Relaxed structures: Pbcm PbO(100) on R-3m MgB9N(0001)

2 cells of PbO(100) on 2 of MgB9N(0001), with [010] along [1-210]; the film is strained by +0.4% and −0.5% in the plane and +0.4% along its normal. The learned potential PET-MAD placed the film on the substrate, for up to three pairs of terminations. DFT then relaxed up to 6 Å on each side of the interface, with the rest of the substrate held and the rest of the film rigid, and the same atoms of each slab alone.

The interface (108 B, 12 Mg, 12 N, 32 O and 32 Pb atoms), relaxed in r2SCAN+rVV10:
196
Lattice="5.4759 0 0 0 9.4845 0 0 0 56" pbc="T T F"
Mg 5.45 0.011 7.13
Mg 2.712 4.754 7.13
B 2.739 0.655 7.239
B 1.937 2.05 7.238
B 3.545 2.05 7.226
B 0.001 5.397 7.239
B 0.807 6.793 7.226
B 4.675 6.793 7.238
B 0.871 2.66 8.379
B 4.604 2.657 8.377
B 0 4.17 8.378
B 1.866 7.399 8.377
B 3.608 7.402 8.379
B 2.738 8.912 8.378
N 0.001 0 9.195
N 2.739 4.742 9.195
B 0.001 1.488 9.466
B 1.45 3.998 9.466
B 4.028 3.998 9.464
B 2.739 6.231 9.466
B 1.29 8.74 9.464
B 4.188 8.74 9.466
B 2.738 0.099 10.078
B 1.456 2.321 10.078
B 4.023 2.322 10.078
B 0 4.841 10.078
B 1.285 7.064 10.078
B 4.194 7.063 10.078
N 2.739 1.581 10.426
N 0.001 6.323 10.426
B 0.001 2.143 11.128
B 0.884 3.672 11.128
B 4.594 3.671 11.128
B 2.739 6.886 11.128
B 1.856 8.414 11.128
B 3.622 8.414 11.128
B 0 1.006 12.377
B 1.867 4.239 12.377
B 3.609 4.239 12.377
B 2.738 5.748 12.377
B 0.871 8.981 12.377
B 4.604 8.981 12.377
Mg 2.738 1.581 12.518
Mg 0 6.323 12.518
Mg 0 3.162 13.68
Mg 2.738 7.904 13.68
B 0.871 0.503 13.821
B 4.604 0.503 13.821
B 2.738 3.736 13.821
B 1.867 5.245 13.821
B 3.609 5.245 13.821
B 0 8.478 13.821
B 1.853 1.07 15.076
B 3.623 1.07 15.076
B 2.738 2.603 15.076
B 0.885 5.812 15.076
B 4.591 5.812 15.076
B 0 7.345 15.076
N 0 3.162 15.765
N 2.738 7.904 15.765
B 1.283 2.421 16.105
B 4.193 2.421 16.105
B 0 4.643 16.105
B 1.455 7.163 16.105
B 4.021 7.163 16.105
B 2.738 9.385 16.105
B 1.283 0.741 16.748
B 4.193 0.741 16.748
B 2.738 3.26 16.748
B 1.455 5.483 16.748
B 4.021 5.483 16.748
B 0 8.003 16.748
N 0 0 17.088
N 2.738 4.742 17.088
B 2.738 0.559 17.777
B 1.853 2.092 17.777
B 3.623 2.092 17.777
B 0 5.301 17.777
B 0.885 6.834 17.777
B 4.591 6.834 17.777
B 0.871 2.658 19.031
B 4.604 2.658 19.031
B 0 4.168 19.031
B 1.867 7.401 19.031
B 3.609 7.401 19.031
B 2.738 8.91 19.031
Mg 0 0 19.173
Mg 2.738 4.742 19.173
Mg 2.738 1.581 20.334
Mg 0 6.323 20.334
B 0 2.155 20.476
B 0.871 3.665 20.476
B 4.604 3.665 20.476
B 2.738 6.898 20.476
B 1.867 8.407 20.476
B 3.609 8.407 20.476
B 0.002 1.017 21.731
B 1.85 4.243 21.723
B 3.617 4.238 21.718
B 2.735 5.773 21.729
B 0.889 8.974 21.734
B 4.592 8.97 21.735
N 2.741 1.579 22.423
N 5.473 6.324 22.424
B 2.735 3.061 22.747
B 1.456 0.839 22.764
B 4.027 0.841 22.765
B 1.284 5.591 22.759
B 4.184 5.592 22.753
B 0.004 7.802 22.764
B 0.003 1.678 23.396
B 1.281 3.894 23.386
B 4.194 3.905 23.357
B 2.734 6.431 23.407
B 1.462 8.633 23.413
B 4.017 8.647 23.4
N 0 3.163 23.668
N 2.74 7.906 23.732
B 2.739 3.722 24.432
B 3.621 5.258 24.433
B 0.881 0.508 24.466
B 4.603 0.513 24.459
B 1.863 5.249 24.46
B 0.001 8.453 24.463
B 2.045 1.027 25.501
B 2.848 2.491 25.517
B 0.68 5.696 25.503
B 5.344 7.176 25.519
B 3.624 1.119 25.727
Mg 5.103 3.356 25.675
B 4.584 5.793 25.738
Mg 3.071 8.024 25.844
O 2.807 7.851 27.824
Pb 0.636 7.812 28.244
Pb 3.394 5.466 28.253
Pb 3.545 0.663 28.371
Pb 0.887 2.96 28.377
O 1.221 5.566 28.873
O 1.356 0.744 28.973
O 2.999 3.104 28.968
O 4.016 5.745 30.423
O 0.25 3.133 30.498
O 0.39 7.921 30.653
O 4.049 0.689 30.759
Pb 0.736 5.453 31
Pb 0.818 0.691 31.135
Pb 3.586 2.996 31.094
Pb 3.765 7.831 31.358
Pb 3.21 0.71 34.332
Pb 0.591 3.067 34.332
Pb 3.21 5.452 34.332
Pb 0.591 7.809 34.332
O 1.029 0.698 34.903
O 2.773 3.075 34.902
O 1.029 5.44 34.903
O 2.773 7.818 34.902
O 3.766 0.698 36.495
O 0.035 3.077 36.496
O 3.766 5.44 36.495
O 0.035 7.819 36.496
Pb 0.473 0.706 37.066
Pb 3.329 3.068 37.064
Pb 0.473 5.448 37.066
Pb 3.329 7.811 37.064
Pb 3.21 0.71 40.271
Pb 0.591 3.067 40.271
Pb 3.21 5.452 40.271
Pb 0.591 7.809 40.271
O 1.029 0.698 40.842
O 2.773 3.075 40.841
O 1.029 5.44 40.842
O 2.773 7.818 40.841
O 3.766 0.698 42.434
O 0.035 3.077 42.435
O 3.766 5.44 42.434
O 0.035 7.819 42.435
Pb 0.473 0.706 43.005
Pb 3.329 3.068 43.003
Pb 0.473 5.448 43.005
Pb 3.329 7.811 43.003
Pb 3.231 0.708 46.212
Pb 0.609 3.08 46.213
Pb 3.231 5.45 46.212
Pb 0.609 7.822 46.213
O 1.047 0.711 46.775
O 2.793 3.083 46.772
O 1.047 5.453 46.775
O 2.793 7.825 46.772
O 3.779 0.711 48.37
O 0.061 3.083 48.372
O 3.779 5.453 48.37
O 0.061 7.825 48.372
Pb 0.492 0.704 48.931
Pb 3.347 3.076 48.929
Pb 0.492 5.447 48.931
Pb 3.347 7.818 48.929

The slab of R-3m MgB9N(0001) alone (108 B, 12 Mg and 12 N atoms), relaxed in r2SCAN+rVV10:
132
Lattice="5.4759 0 0 0 9.4845 0 0 0 32" pbc="T T F"
Mg 5.45 0.011 6.717
Mg 2.712 4.754 6.717
B 2.739 0.655 6.826
B 1.937 2.05 6.825
B 3.545 2.05 6.813
B 0.001 5.397 6.826
B 0.807 6.793 6.813
B 4.675 6.793 6.825
B 0.871 2.66 7.966
B 4.604 2.657 7.964
B 0 4.17 7.965
B 1.866 7.399 7.964
B 3.608 7.402 7.966
B 2.738 8.912 7.965
N 0.001 0 8.781
N 2.739 4.742 8.781
B 0.001 1.488 9.053
B 1.45 3.998 9.053
B 4.028 3.998 9.051
B 2.739 6.231 9.053
B 1.29 8.74 9.051
B 4.188 8.74 9.053
B 2.738 0.099 9.665
B 1.456 2.321 9.665
B 4.023 2.322 9.665
B 0 4.841 9.665
B 1.285 7.064 9.665
B 4.194 7.063 9.665
N 2.739 1.581 10.012
N 0.001 6.323 10.012
B 0.001 2.143 10.715
B 0.884 3.672 10.715
B 4.594 3.671 10.715
B 2.739 6.886 10.715
B 1.856 8.414 10.715
B 3.622 8.414 10.715
B 0 1.006 11.964
B 1.867 4.239 11.964
B 3.609 4.239 11.964
B 2.738 5.748 11.964
B 0.871 8.981 11.964
B 4.604 8.981 11.964
Mg 2.738 1.581 12.105
Mg 0 6.323 12.105
Mg 0 3.162 13.267
Mg 2.738 7.904 13.267
B 0.871 0.503 13.408
B 4.604 0.503 13.408
B 2.738 3.736 13.408
B 1.867 5.245 13.408
B 3.609 5.245 13.408
B 0 8.478 13.408
B 1.853 1.07 14.663
B 3.623 1.07 14.663
B 2.738 2.603 14.663
B 0.885 5.812 14.663
B 4.591 5.812 14.663
B 0 7.345 14.663
N 0 3.162 15.352
N 2.738 7.904 15.352
B 1.283 2.421 15.692
B 4.193 2.421 15.692
B 0 4.643 15.692
B 1.455 7.163 15.692
B 4.021 7.163 15.692
B 2.738 9.385 15.692
B 1.283 0.741 16.334
B 4.193 0.741 16.334
B 2.738 3.26 16.334
B 1.455 5.483 16.334
B 4.021 5.483 16.334
B 0 8.003 16.334
N 0 0 16.674
N 2.738 4.742 16.674
B 2.738 0.559 17.364
B 1.853 2.092 17.364
B 3.623 2.092 17.364
B 0 5.301 17.364
B 0.885 6.834 17.364
B 4.591 6.834 17.364
B 0.871 2.658 18.618
B 4.604 2.658 18.618
B 0 4.168 18.618
B 1.867 7.401 18.618
B 3.609 7.401 18.618
B 2.738 8.91 18.618
Mg 0 0 18.76
Mg 2.738 4.742 18.76
Mg 2.738 1.581 19.921
Mg 0 6.323 19.921
B 0 2.155 20.062
B 0.871 3.665 20.062
B 4.604 3.665 20.062
B 2.738 6.898 20.062
B 1.867 8.407 20.062
B 3.609 8.407 20.062
B 0.003 1.023 21.317
B 1.856 4.23 21.322
B 3.623 4.229 21.326
B 2.736 5.76 21.314
B 0.883 8.979 21.306
B 4.595 8.981 21.3
N 2.737 1.582 22.026
N 5.472 6.322 21.997
B 1.284 5.585 22.334
B 4.187 5.583 22.346
B 0 7.804 22.315
B 1.454 0.833 22.365
B 4.023 0.845 22.351
B 2.744 3.066 22.373
B 4.014 8.648 22.943
B 0.003 1.672 22.978
B 1.286 3.9 23.001
B 4.197 3.904 23.005
B 2.727 6.429 22.989
B 1.447 8.632 22.971
N 0.005 3.155 23.299
N 2.733 7.908 23.273
B 4.595 0.508 24.048
B 1.838 5.268 24.037
B 3.64 5.28 24.028
B 5.463 8.441 24.002
B 0.886 0.476 24.068
B 2.752 3.741 24.08
B 0.542 5.576 25.021
B 5.14 7.157 24.983
B 1.935 1.107 25.246
B 3.565 1.151 25.237
B 2.72 2.523 25.224
Mg 5.474 2.693 25.342
Mg 3.005 8.397 25.266
B 4.555 5.818 25.465

The strained slab of Pbcm PbO(100) alone (32 O and 32 Pb atoms), relaxed in r2SCAN+rVV10:
64
Lattice="5.4759 0 0 0 9.4845 0 0 0 33.6" pbc="T T F"
Pb 3.201 0.733 6.535
Pb 0.587 3.104 6.536
Pb 3.202 5.476 6.534
Pb 0.588 7.847 6.537
O 1.02 0.765 7.109
O 2.77 3.136 7.107
O 1.02 5.507 7.109
O 2.77 7.877 7.107
O 3.76 0.765 8.681
O 0.029 3.137 8.682
O 3.76 5.507 8.679
O 0.028 7.878 8.682
Pb 0.463 0.734 9.256
Pb 3.323 3.106 9.256
Pb 0.464 5.476 9.257
Pb 3.322 7.848 9.256
Pb 3.148 0.736 12.469
Pb 0.53 3.092 12.469
Pb 3.148 5.478 12.469
Pb 0.53 7.835 12.469
O 0.967 0.724 13.04
O 2.711 3.101 13.039
O 0.967 5.466 13.04
O 2.711 7.843 13.039
O 3.704 0.724 14.631
O 5.449 3.103 14.633
O 3.704 5.466 14.631
O 5.449 7.845 14.633
Pb 0.411 0.732 15.203
Pb 3.267 3.094 15.201
Pb 0.411 5.474 15.203
Pb 3.267 7.836 15.201
Pb 3.148 0.736 18.408
Pb 0.53 3.092 18.408
Pb 3.148 5.478 18.408
Pb 0.53 7.835 18.408
O 0.967 0.724 18.979
O 2.711 3.101 18.978
O 0.967 5.466 18.979
O 2.711 7.843 18.978
O 3.704 0.724 20.571
O 5.449 3.103 20.572
O 3.704 5.466 20.571
O 5.449 7.845 20.572
Pb 0.411 0.732 21.142
Pb 3.267 3.094 21.14
Pb 0.411 5.474 21.142
Pb 3.267 7.836 21.14
Pb 3.169 0.734 24.349
Pb 0.547 3.105 24.35
Pb 3.169 5.476 24.349
Pb 0.547 7.848 24.35
O 0.985 0.736 24.912
O 2.731 3.108 24.908
O 0.985 5.479 24.912
O 2.731 7.851 24.908
O 3.717 0.737 26.507
O 5.474 3.109 26.508
O 3.717 5.479 26.507
O 5.474 7.851 26.508
Pb 0.43 0.73 27.068
Pb 3.285 3.102 27.066
Pb 0.43 5.472 27.068
Pb 3.285 7.844 27.066
